Relaxed structures from a DFT study of interstitial H in amorphous InGaZnO4 (cooled at 3 K/ps)

They can include metastable forms and reference structures, such as a clean host or a free molecule. Learned potentials proposed many of the starting structures, and made any amorphous part.

A periodic cell (24 Ga, 1 H, 24 In, 96 O and 24 Zn atoms, charge +1), relaxed in r2SCAN:
169
Lattice="12.899 0 0 0 12.899 0 0 0 12.899" pbc="T T T"
O 11.258 3.42 0.025
O 5.234 3.814 0.226
O 7.867 4.616 0.243
O 5.453 6.623 0.235
O 1.788 2.891 0.259
O 2.269 7.802 0.53
O 8.075 8.141 0.538
O 11.017 8.61 0.534
O 0.228 5.281 0.809
O 8.663 10.974 0.773
Ga 9.659 7.374 0.902
Ga 6.271 5.142 1.043
Zn 2.072 0.897 1.069
Zn 3.548 3.509 1.124
O 6.941 1.726 1.194
In 4.384 8.384 1.164
Zn 1.474 9.633 1.209
O 3.31 10.305 1.155
In 8.437 0.175 1.287
Ga 5.233 1.088 1.331
In 9.789 4.37 1.347
In 0.007 3.293 1.43
Zn 10.376 10.195 1.419
O 5.311 12.136 1.606
Ga 11.582 0.176 1.715
In 1.774 6.214 1.806
Zn 7.563 9.507 1.906
O 3.643 1.748 1.993
O 0.199 1.246 2.059
O 10.131 1.207 2.128
Ga 3.736 11.511 2.442
O 2.957 4.686 2.456
O 9.635 6.38 2.474
O 11.298 11.453 2.543
O 5.813 9.062 2.615
O 11.426 3.952 2.8
O 6.14 5.342 2.845
O 2.214 12.494 2.783
O 3.395 7.374 2.867
O 8.663 3.674 2.953
O 9.269 9.395 2.994
O 1.197 9.59 3.091
O 8.076 12.215 3.218
O 0.74 6.753 3.541
O 5.592 1.408 3.609
Zn 10.164 2.463 3.648
Zn 7.089 2.624 3.617
Ga 1.08 0.761 3.701
Zn 11.993 5.568 3.682
In 7.992 5.481 3.812
H 8.428 0.635 3.922
In 4.191 5.633 3.858
Zn 9.997 7.933 3.986
Ga 2.012 8.168 4.01
Zn 6.246 12.481 3.981
Ga 3.84 1.996 4.104
O 1.916 2.305 4.08
In 9.739 11.196 4.069
O 4.593 11.277 4.097
Ga 5.083 9.393 4.262
O 8.487 1.463 4.511
In 0.183 10.53 4.61
O 12.692 12.689 4.583
O 4.135 3.673 4.875
O 11.275 6.873 5.013
O 3.478 8.872 4.973
O 8.455 7.026 5.066
O 11.125 9.912 5.064
O 7.292 3.951 5.197
O 11.105 2.141 5.361
Zn 1.917 3.802 5.391
O 12.891 4.546 5.351
O 6.391 9.263 5.521
Zn 3.361 11.943 5.547
O 5.261 6.242 5.563
O 3.567 0.916 5.709
O 2.381 5.781 5.667
O 0.969 8.57 5.717
O 6.937 12.392 5.827
O 9.937 12.44 5.849
Ga 11.571 0.446 5.915
Zn 5.605 4.181 6.01
In 0.359 6.588 5.955
Zn 6.743 7.436 6.042
O 1.578 11.207 6.094
Ga 8.38 0.544 6.158
Ga 11.634 3.628 6.257
Zn 9.851 6.57 6.381
O 10.077 4.632 6.562
Zn 8.362 3.606 6.705
In 2.618 9.372 6.854
Zn 11.069 9.432 6.88
In 6.288 10.79 6.91
O 4.181 10.895 6.986
O 1.856 2.931 7.204
In 3.769 6.018 7.175
Ga 3.075 1.565 7.387
O 12.475 0.521 7.488
O 7.983 1.75 7.486
O 5.357 4.713 7.833
O 7.429 7.019 7.801
O 10.308 7.903 7.814
O 3.576 7.885 7.947
O 0.003 6.229 8.019
In 0.826 11.854 8.045
O 11.932 3.419 8.099
O 11.91 10.626 8.051
O 4.622 2.143 8.239
O 7.802 10.224 8.216
Zn 6.208 1.1 8.517
In 0.978 4.369 8.549
O 2.695 0.156 8.631
O 8.413 4.221 8.586
Zn 10.436 4.664 8.574
O 5.8 12.133 8.7
O 2.211 10.39 8.775
Ga 3.977 11.4 8.828
Zn 11.783 1.601 8.908
O 2.968 4.985 8.877
In 8.543 8.34 8.898
Ga 4.327 3.696 9.227
In 6.74 5.585 9.161
Zn 11.761 7.261 9.231
Ga 8.538 2.565 9.4
O 5.093 9.812 9.385
O 9.94 1.392 9.628
Ga 4.216 8.231 9.628
Ga 6.737 10.64 9.728
Ga 11.325 10.727 9.787
O 7.145 1.626 10.184
O 10.742 5.672 10.151
O 5.332 6.955 10.315
O 11.39 8.923 10.339
O 0.103 11.603 10.268
O 3.123 2.772 10.508
O 5.722 4.162 10.452
O 9.835 11.42 10.539
Zn 8.501 0.046 10.632
O 0.524 4.267 10.599
O 8.014 6.526 10.606
O 7.809 9.209 10.631
O 12.468 1.575 10.705
O 2.751 8.435 10.748
O 3.662 11.58 10.794
In 3.273 0.773 10.919
In 1.89 10.384 10.894
O 8.996 3.482 11.098
O 7.021 11.67 11.243
Ga 9.145 5.304 11.293
O 0.162 7.118 11.439
Ga 1.992 3.787 11.544
Ga 0.052 0.049 11.578
Zn 4.73 5.403 11.628
In 10.591 1.842 11.714
Ga 2.001 7.099 11.736
In 6.721 7.834 11.833
Zn 8.674 10.499 11.834
In 12.091 5.246 11.852
O 2.803 5.444 11.923
Ga 12.17 8.663 11.997
In 7.021 2.71 12.117
O 1.759 0.06 12.247
O 8.774 1.034 12.316
O 4.83 0.725 12.352
O 0.551 9.916 12.442
In 5.201 11.451 12.409
O 5.471 9.394 12.542
O 10.203 5.937 12.723
O 11.573 0.054 12.785

A periodic cell (24 Ga, 1 H, 24 In, 96 O and 24 Zn atoms, charge +1), relaxed in HSE06:
169
Lattice="12.899 0 0 0 12.899 0 0 0 12.899" pbc="T T T"
O 11.25 3.429 0.02
O 5.255 3.811 0.221
O 5.473 6.624 0.24
O 1.785 2.907 0.263
O 7.877 4.597 0.276
O 2.294 7.782 0.536
O 8.086 8.171 0.505
O 11.011 8.615 0.523
O 0.243 5.275 0.81
O 8.667 10.987 0.765
Ga 9.652 7.379 0.877
Ga 6.276 5.137 1.046
Zn 2.077 0.917 1.065
O 6.932 1.683 1.147
Zn 3.558 3.505 1.121
In 4.397 8.38 1.181
Zn 1.49 9.622 1.216
O 3.32 10.275 1.204
In 8.449 0.175 1.288
Ga 5.224 1.069 1.267
In 12.892 3.295 1.408
In 9.787 4.383 1.355
Zn 10.371 10.199 1.42
O 5.301 12.129 1.576
Ga 11.585 0.189 1.713
In 1.784 6.209 1.809
Zn 7.574 9.511 1.905
O 3.67 1.745 1.975
O 10.133 1.21 2.128
O 0.198 1.264 2.063
O 2.995 4.71 2.435
Ga 3.749 11.52 2.441
O 9.602 6.394 2.453
O 11.287 11.471 2.535
O 5.823 9.059 2.622
O 11.427 3.966 2.779
O 6.149 5.35 2.846
O 2.226 12.504 2.771
O 3.401 7.377 2.881
O 8.669 3.682 2.966
O 9.276 9.409 3.003
O 1.159 9.575 3.096
O 8.096 12.231 3.221
O 0.762 6.741 3.537
O 5.6 1.423 3.634
Zn 10.173 2.468 3.643
Ga 1.094 0.765 3.688
Zn 7.094 2.633 3.674
Zn 12.024 5.559 3.689
In 7.987 5.475 3.811
In 4.204 5.636 3.849
H 8.441 0.645 3.934
Zn 9.975 7.906 3.959
Ga 2.01 8.172 4.008
Zn 6.263 12.502 3.989
Ga 3.856 1.999 4.119
O 1.94 2.297 4.079
In 9.755 11.208 4.061
O 4.608 11.293 4.092
Ga 5.083 9.408 4.258
O 8.496 1.463 4.527
In 0.192 10.53 4.62
O 12.718 12.693 4.583
O 4.136 3.685 4.87
O 11.284 6.88 5
O 3.467 8.911 4.954
O 8.45 7.008 5.064
O 11.141 9.953 5.076
O 7.295 3.97 5.219
O 11.122 2.147 5.358
Zn 1.92 3.793 5.403
O 12.886 4.548 5.354
O 6.369 9.265 5.533
O 5.237 6.25 5.56
Zn 3.365 11.941 5.551
O 3.561 0.916 5.72
O 2.365 5.77 5.699
O 0.984 8.552 5.722
O 6.958 12.381 5.835
O 9.95 12.452 5.838
Ga 11.585 0.45 5.902
Zn 5.597 4.204 6.011
In 0.364 6.583 5.961
Zn 6.733 7.434 6.039
O 1.576 11.196 6.097
Ga 8.391 0.537 6.169
Ga 11.635 3.631 6.263
Zn 9.87 6.57 6.364
O 10.083 4.634 6.576
Zn 8.368 3.601 6.722
In 2.625 9.367 6.846
Zn 11.05 9.46 6.886
In 6.274 10.8 6.904
O 4.177 10.891 6.991
O 1.848 2.925 7.218
In 3.756 6.019 7.182
Ga 3.071 1.564 7.396
O 12.47 0.501 7.485
O 7.989 1.741 7.495
O 5.341 4.729 7.834
O 7.396 7.018 7.812
O 10.279 7.92 7.811
O 3.574 7.884 7.941
O 12.883 6.218 8.011
In 0.819 11.841 8.036
O 11.937 3.413 8.097
O 11.908 10.627 8.069
O 4.614 2.148 8.243
O 7.774 10.228 8.207
Zn 6.197 1.102 8.547
O 2.689 0.149 8.631
O 8.413 4.216 8.602
In 0.97 4.371 8.554
Zn 10.441 4.648 8.583
O 5.783 12.131 8.702
O 2.196 10.384 8.758
Ga 3.963 11.395 8.829
Zn 11.778 1.591 8.901
O 2.952 4.976 8.868
In 8.504 8.351 8.864
Ga 4.312 3.699 9.227
In 6.726 5.583 9.169
Zn 11.742 7.266 9.221
Ga 8.531 2.564 9.414
O 5.074 9.814 9.391
O 9.937 1.405 9.64
Ga 4.207 8.229 9.624
Ga 6.718 10.637 9.719
Ga 11.332 10.72 9.802
O 7.147 1.634 10.209
O 10.747 5.669 10.156
O 5.327 6.968 10.319
O 11.424 8.921 10.345
O 0.106 11.596 10.279
O 5.702 4.175 10.436
O 3.112 2.758 10.507
O 9.834 11.401 10.542
O 0.521 4.268 10.603
O 7.992 6.503 10.62
O 7.792 9.194 10.605
Zn 8.512 0.041 10.654
O 12.457 1.564 10.7
O 2.731 8.418 10.728
O 3.627 11.563 10.791
In 3.249 0.76 10.905
In 1.876 10.357 10.867
O 8.988 3.489 11.108
O 7.012 11.656 11.234
Ga 9.159 5.309 11.278
Ga 1.992 3.784 11.539
O 0.169 7.108 11.472
Ga 0.055 0.049 11.576
Zn 4.736 5.406 11.634
In 10.604 1.846 11.713
Ga 2.007 7.091 11.744
In 6.712 7.838 11.825
Zn 8.657 10.481 11.826
In 12.098 5.249 11.86
O 2.806 5.438 11.906
Ga 12.183 8.655 12.005
In 7.07 2.723 12.136
O 1.752 0.09 12.243
O 4.794 0.679 12.321
O 8.806 1.037 12.324
O 0.576 9.895 12.437
In 5.189 11.435 12.386
O 5.456 9.388 12.543
O 10.202 5.934 12.72
O 11.588 0.069 12.789

A periodic cell (24 Ga, 1 H, 24 In, 96 O and 24 Zn atoms, charge -1), relaxed in r2SCAN:
169
Lattice="12.899 0 0 0 12.899 0 0 0 12.899" pbc="T T T"
O 11.276 3.399 0.076
O 5.498 6.606 0.249
O 1.766 2.909 0.293
O 5.134 3.866 0.25
O 11.044 8.665 0.426
O 2.277 7.793 0.517
O 8.191 8.205 0.467
O 8.665 10.996 0.737
O 0.134 5.331 0.759
Ga 9.754 7.386 0.879
Zn 2.06 0.945 1.065
Ga 6.348 5.106 1.077
O 6.918 1.693 1.175
Zn 3.515 3.583 1.231
In 4.402 8.344 1.16
Zn 1.465 9.611 1.198
O 3.312 10.223 1.187
In 8.465 0.221 1.313
In 9.85 4.333 1.413
Zn 10.377 10.21 1.378
Ga 5.242 1.106 1.507
In 0.026 3.361 1.493
O 5.209 12.146 1.514
Ga 11.58 0.222 1.702
H 7.668 6.079 1.83
In 1.676 6.237 1.782
Zn 7.59 9.538 1.868
O 3.622 1.78 2.035
O 0.208 1.269 2.075
O 10.141 1.237 2.191
Ga 3.71 11.471 2.429
O 2.624 4.593 2.548
O 10.121 6.501 2.451
O 11.285 11.482 2.493
O 5.846 9.018 2.603
O 2.208 12.477 2.732
O 3.354 7.313 2.849
O 8.621 3.725 2.928
O 11.443 3.962 2.871
O 5.773 4.934 2.851
O 9.274 9.422 2.965
O 1.196 9.603 3.08
O 8.038 12.157 3.156
Zn 11.791 5.805 3.474
O 0.659 6.82 3.515
O 5.599 1.38 3.598
Ga 1.057 0.698 3.687
In 7.682 5.505 3.679
Zn 10.121 2.452 3.752
Zn 7.142 2.587 3.77
In 3.995 5.537 3.902
Zn 9.94 7.946 3.982
Ga 2.015 8.172 3.984
In 9.733 11.256 4.017
Zn 6.326 12.469 3.983
O 4.628 11.282 4.062
Ga 3.836 1.951 4.178
O 1.926 2.171 4.199
Ga 5.113 9.387 4.24
In 0.181 10.48 4.64
O 12.702 12.61 4.581
O 8.587 1.904 4.93
O 3.483 8.907 4.923
O 4.032 3.613 4.983
O 8.389 6.967 4.958
O 11.102 9.924 5.03
O 11.228 6.903 5.068
O 7.184 4.086 5.191
O 11.32 2.13 5.325
Zn 1.855 3.732 5.437
O 0.032 4.522 5.465
O 5.184 6.256 5.544
O 6.396 9.233 5.519
Zn 3.407 11.913 5.546
O 2.388 5.802 5.578
O 0.989 8.566 5.691
O 3.683 0.868 5.785
O 6.991 12.357 5.804
O 9.973 12.444 5.814
Ga 11.612 0.43 5.911
In 0.32 6.568 5.868
Zn 5.542 4.221 6.028
Zn 6.715 7.382 6.022
Ga 8.415 0.542 6.12
O 1.619 11.195 6.096
Ga 11.614 3.637 6.301
Zn 9.76 6.471 6.329
Zn 8.405 3.412 6.509
O 10.041 4.572 6.596
In 2.637 9.355 6.835
Zn 11.03 9.423 6.841
In 6.325 10.776 6.893
O 4.217 10.858 6.985
In 3.686 6.018 7.168
O 1.875 2.9 7.273
Ga 3.099 1.544 7.423
O 12.512 0.503 7.49
O 7.939 1.592 7.587
O 10.275 7.892 7.733
O 5.258 4.716 7.849
O 7.422 6.966 7.781
O 3.607 7.893 7.935
O 0.153 6.303 7.961
O 11.926 10.629 7.989
In 0.856 11.84 8.042
O 11.875 3.417 8.158
O 7.817 10.167 8.197
O 4.607 2.103 8.35
Zn 6.229 1.076 8.544
O 8.281 4.103 8.472
In 0.907 4.381 8.556
O 2.723 0.121 8.656
O 5.822 12.099 8.698
Zn 10.283 4.585 8.758
O 2.252 10.377 8.78
Ga 4.014 11.374 8.829
Zn 11.761 1.573 8.894
O 2.897 5.01 8.886
In 8.564 8.266 8.874
In 6.732 5.496 9.126
Zn 11.802 7.259 9.11
Ga 4.24 3.708 9.235
Ga 8.565 2.465 9.323
O 5.106 9.791 9.416
O 9.927 1.219 9.593
Ga 4.234 8.202 9.63
Ga 6.774 10.595 9.709
Ga 11.364 10.723 9.736
O 10.822 5.864 10.058
O 7.169 1.639 10.232
O 11.502 8.934 10.243
O 0.141 11.611 10.244
O 5.331 6.921 10.32
O 3.052 2.786 10.518
O 5.642 4.114 10.461
O 9.869 11.324 10.544
O 0.485 4.277 10.616
O 7.967 6.397 10.624
O 7.827 9.141 10.599
Zn 8.597 0.003 10.678
O 12.491 1.571 10.676
O 9.519 3.55 10.716
O 2.771 8.422 10.749
O 3.715 11.592 10.826
In 3.31 0.795 10.895
In 1.938 10.385 10.893
O 7.07 11.637 11.211
Ga 8.878 5.089 11.477
O 0.178 7.113 11.461
Ga 0.087 0.06 11.562
Ga 1.936 3.796 11.576
In 10.622 1.875 11.683
Zn 4.725 5.393 11.668
Ga 1.997 7.082 11.725
In 11.969 5.267 11.774
In 6.747 7.798 11.836
Zn 8.712 10.404 11.835
O 2.791 5.436 11.939
Ga 12.216 8.683 11.918
In 6.556 2.527 12.065
O 1.801 0.09 12.233
O 4.942 0.885 12.28
O 8.853 1.016 12.327
O 0.59 9.936 12.418
In 5.279 11.473 12.374
O 5.522 9.395 12.561
O 10.066 5.844 12.735
O 11.625 0.069 12.78
O 7.775 4.301 12.848

A periodic cell (24 Ga, 1 H, 24 In, 96 O and 24 Zn atoms, charge -1), relaxed in HSE06:
169
Lattice="12.899 0 0 0 12.899 0 0 0 12.899" pbc="T T T"
O 11.263 3.405 0.078
O 1.757 2.923 0.293
O 5.123 3.872 0.255
O 5.51 6.611 0.253
O 11.03 8.674 0.403
O 2.299 7.77 0.526
O 8.192 8.2 0.454
O 8.664 10.991 0.729
O 0.143 5.323 0.762
Ga 9.756 7.384 0.855
Zn 2.059 0.957 1.065
O 6.914 1.652 1.11
Ga 6.345 5.104 1.075
Zn 3.502 3.576 1.234
In 4.418 8.339 1.176
Zn 1.48 9.597 1.204
O 3.32 10.187 1.244
In 8.479 0.216 1.303
In 9.862 4.351 1.434
Zn 10.372 10.212 1.383
Ga 5.246 1.098 1.495
In 0.008 3.358 1.471
O 5.184 12.145 1.476
Ga 11.585 0.228 1.702
H 7.705 6.064 1.835
In 1.679 6.232 1.79
Zn 7.602 9.531 1.864
O 3.635 1.776 2.027
O 0.209 1.281 2.079
O 10.145 1.231 2.196
O 10.142 6.517 2.431
Ga 3.717 11.476 2.43
O 2.65 4.616 2.548
O 11.276 11.494 2.491
O 5.855 9.015 2.611
O 2.218 12.482 2.733
O 8.628 3.728 2.93
O 11.451 3.97 2.86
O 5.777 4.97 2.85
O 3.355 7.319 2.865
O 9.279 9.435 2.98
O 1.158 9.593 3.084
O 8.059 12.171 3.149
Zn 11.806 5.815 3.467
O 0.673 6.814 3.514
O 5.611 1.385 3.583
Ga 1.068 0.705 3.679
In 7.674 5.492 3.679
Zn 10.122 2.443 3.755
Zn 7.149 2.591 3.81
In 3.997 5.545 3.907
Zn 9.921 7.924 3.96
Ga 2.014 8.183 3.98
In 9.747 11.268 4.012
Zn 6.349 12.479 3.985
O 4.647 11.295 4.054
Ga 3.847 1.955 4.18
O 1.943 2.168 4.195
Ga 5.115 9.398 4.237
In 0.189 10.486 4.647
O 12.724 12.619 4.585
O 3.476 8.945 4.908
O 8.593 1.916 4.959
O 4.048 3.615 4.971
O 8.384 6.948 4.952
O 11.12 9.965 5.042
O 11.239 6.914 5.061
O 7.183 4.093 5.203
O 11.32 2.139 5.337
Zn 1.851 3.726 5.441
O 0.026 4.527 5.47
O 5.169 6.261 5.55
O 6.378 9.238 5.53
Zn 3.412 11.911 5.545
O 2.391 5.788 5.592
O 1.006 8.553 5.694
O 3.68 0.869 5.782
O 7.009 12.354 5.806
O 9.979 12.461 5.801
Ga 11.623 0.437 5.903
In 0.331 6.563 5.866
Zn 5.536 4.24 6.035
Zn 6.711 7.382 6.022
Ga 8.422 0.545 6.136
O 1.619 11.186 6.098
Ga 11.613 3.645 6.311
Zn 9.78 6.473 6.316
Zn 8.406 3.42 6.526
O 10.045 4.579 6.621
In 2.644 9.354 6.826
Zn 11.028 9.444 6.844
In 6.313 10.791 6.885
O 4.216 10.857 6.986
In 3.678 6.02 7.174
O 1.869 2.895 7.278
Ga 3.099 1.546 7.421
O 12.507 0.486 7.49
O 7.935 1.583 7.602
O 10.254 7.913 7.732
O 7.393 6.972 7.798
O 5.251 4.735 7.859
O 0.146 6.291 7.948
O 3.592 7.89 7.934
O 11.936 10.632 7.999
In 0.856 11.835 8.034
O 11.88 3.414 8.16
O 7.788 10.179 8.188
O 4.604 2.115 8.339
O 8.273 4.097 8.489
O 2.725 0.118 8.65
Zn 6.222 1.079 8.565
In 0.899 4.382 8.559
O 5.805 12.098 8.698
Zn 10.283 4.572 8.787
In 8.533 8.293 8.835
O 2.247 10.38 8.768
Ga 4.002 11.376 8.827
Zn 11.756 1.567 8.889
O 2.884 4.998 8.869
In 6.726 5.495 9.137
Zn 11.797 7.255 9.104
Ga 4.227 3.71 9.23
Ga 8.554 2.462 9.341
O 5.086 9.794 9.419
O 9.919 1.225 9.593
Ga 4.222 8.202 9.626
Ga 6.752 10.592 9.702
Ga 11.384 10.714 9.744
O 10.842 5.864 10.066
O 11.556 8.934 10.242
O 0.152 11.61 10.25
O 7.163 1.65 10.256
O 5.323 6.933 10.323
O 3.042 2.776 10.513
O 5.619 4.117 10.46
O 9.873 11.29 10.529
O 0.482 4.275 10.618
O 7.811 9.124 10.575
O 12.474 1.56 10.676
O 9.521 3.551 10.721
O 7.938 6.363 10.651
O 2.752 8.411 10.736
Zn 8.626 12.886 10.682
O 3.693 11.586 10.831
In 3.296 0.789 10.891
In 1.931 10.367 10.869
O 7.064 11.626 11.198
Ga 8.851 5.064 11.504
O 0.182 7.103 11.498
Ga 0.093 0.062 11.561
Ga 1.935 3.795 11.569
In 10.629 1.882 11.682
Zn 4.723 5.409 11.67
Ga 1.999 7.08 11.735
In 11.97 5.268 11.776
In 6.741 7.8 11.831
Zn 8.702 10.39 11.823
O 2.788 5.432 11.917
Ga 12.231 8.679 11.923
In 6.493 2.541 12.05
O 1.801 0.117 12.228
O 4.923 0.883 12.249
O 8.921 0.963 12.33
O 0.618 9.917 12.412
In 5.278 11.471 12.351
O 5.515 9.397 12.564
O 10.055 5.827 12.74
O 11.656 0.069 12.791
O 7.748 4.283 12.852

A periodic cell (24 Ga, 24 In, 96 O and 24 Zn atoms), relaxed in r2SCAN:
168
Lattice="12.899 0 0 0 12.899 0 0 0 12.899" pbc="T T T"
O 11.27 3.401 0.058
O 5.191 3.841 0.242
O 7.935 4.692 0.168
O 5.453 6.624 0.188
O 1.809 2.871 0.289
O 2.277 7.786 0.514
O 8.069 8.113 0.538
O 11.018 8.603 0.518
O 8.685 10.947 0.747
O 0.254 5.258 0.752
Ga 9.663 7.362 0.906
O 6.915 1.655 1.011
Ga 6.328 5.144 0.972
Zn 2.101 0.909 1.055
In 4.397 8.389 1.135
Zn 3.527 3.53 1.158
Zn 1.452 9.601 1.192
O 3.284 10.256 1.176
In 8.481 0.189 1.281
In 0 3.305 1.447
In 9.801 4.336 1.368
Zn 10.398 10.192 1.411
O 5.198 12.179 1.487
Ga 11.598 0.186 1.722
Ga 5.34 1.113 1.682
In 1.754 6.21 1.795
Zn 7.589 9.541 1.879
O 0.215 1.263 2.067
O 3.682 1.787 2.069
O 10.151 1.2 2.191
Ga 3.716 11.489 2.416
O 2.912 4.68 2.497
O 9.653 6.377 2.483
O 11.312 11.453 2.537
O 5.826 9.083 2.581
O 2.232 12.527 2.748
O 11.423 3.965 2.82
O 6.144 5.423 2.764
O 3.398 7.372 2.845
O 8.624 3.664 2.933
O 9.283 9.406 2.981
O 1.18 9.591 3.072
O 8.042 12.161 3.143
O 0.719 6.773 3.516
O 5.688 1.399 3.609
Ga 1.078 0.762 3.695
Zn 10.147 2.423 3.731
Zn 11.961 5.583 3.692
In 7.988 5.519 3.759
In 4.213 5.642 3.833
Zn 7.216 2.59 3.876
Zn 10.003 7.983 4.023
Ga 2.017 8.172 3.976
In 9.725 11.251 4.03
Zn 6.352 12.434 4.019
Ga 3.837 2.015 4.13
O 1.923 2.287 4.13
O 4.633 11.312 4.054
Ga 5.103 9.407 4.228
In 0.17 10.505 4.607
O 12.733 12.642 4.571
O 4.18 3.679 4.859
O 3.477 8.925 4.917
O 8.663 1.912 4.999
O 11.271 6.883 5.027
O 11.1 9.905 5.037
O 8.462 7.045 5.057
O 7.251 4.127 5.207
O 11.392 2.138 5.278
Zn 1.884 3.822 5.381
O 12.892 4.578 5.374
O 6.394 9.259 5.499
Zn 3.388 11.937 5.522
O 2.386 5.79 5.616
O 5.221 6.287 5.563
O 3.641 0.911 5.709
O 0.985 8.578 5.687
O 7.019 12.36 5.828
O 9.998 12.441 5.821
Ga 11.631 0.439 5.899
In 0.36 6.605 5.944
Zn 5.599 4.251 6.038
Zn 6.752 7.425 6.032
O 1.607 11.207 6.074
Ga 8.446 0.535 6.17
Ga 11.651 3.625 6.283
Zn 9.833 6.501 6.371
Zn 8.437 3.396 6.545
O 10.079 4.58 6.572
In 2.634 9.376 6.818
Zn 11.042 9.422 6.854
In 6.317 10.773 6.901
O 4.207 10.888 6.962
O 1.881 2.943 7.201
In 3.72 6.025 7.164
Ga 3.083 1.564 7.371
O 12.505 0.5 7.492
O 7.94 1.61 7.604
O 7.407 6.997 7.802
O 10.299 7.888 7.772
O 5.291 4.72 7.854
O 3.581 7.897 7.919
O 0.087 6.262 8.001
O 11.945 10.592 8.014
In 0.844 11.83 8.03
O 11.911 3.408 8.131
O 7.819 10.178 8.2
O 4.603 2.112 8.283
Zn 6.221 1.067 8.497
O 8.332 4.131 8.485
O 2.693 0.145 8.611
In 0.94 4.367 8.561
Zn 10.324 4.601 8.67
O 5.804 12.098 8.693
O 2.238 10.37 8.755
Ga 4.005 11.349 8.819
Zn 11.765 1.568 8.902
O 2.92 5.012 8.875
In 8.561 8.284 8.894
In 6.76 5.51 9.132
Ga 4.249 3.697 9.205
Zn 11.76 7.229 9.186
Ga 8.547 2.522 9.394
O 5.116 9.776 9.376
O 9.928 1.289 9.592
Ga 4.221 8.202 9.607
Ga 6.768 10.604 9.71
Ga 11.367 10.69 9.753
O 10.762 5.767 10.1
O 7.148 1.605 10.199
O 5.33 6.918 10.281
O 11.435 8.903 10.305
O 0.136 11.585 10.25
O 3.052 2.782 10.48
O 5.643 4.093 10.462
O 9.863 11.341 10.493
Zn 8.593 0.008 10.613
O 0.497 4.242 10.61
O 7.981 6.456 10.607
O 7.836 9.176 10.619
O 12.481 1.542 10.691
O 2.758 8.396 10.73
In 3.209 0.756 10.79
O 3.658 11.549 10.777
O 9.331 3.516 10.892
In 1.899 10.342 10.878
O 7.057 11.658 11.204
Ga 9.004 5.223 11.452
O 0.166 7.098 11.452
Ga 0.069 0.025 11.579
Ga 1.955 3.775 11.57
Zn 4.703 5.439 11.59
In 10.608 1.863 11.689
Ga 1.989 7.073 11.73
In 12.029 5.239 11.801
In 6.723 7.837 11.815
Zn 8.715 10.479 11.819
In 6.327 2.403 11.949
O 2.793 5.422 11.921
Ga 12.166 8.637 11.976
O 4.843 0.835 12.121
O 1.79 0.071 12.227
O 8.916 0.892 12.303
In 5.232 11.521 12.33
O 0.552 9.895 12.42
O 5.476 9.43 12.514
O 10.219 5.931 12.73
O 11.631 0.023 12.808
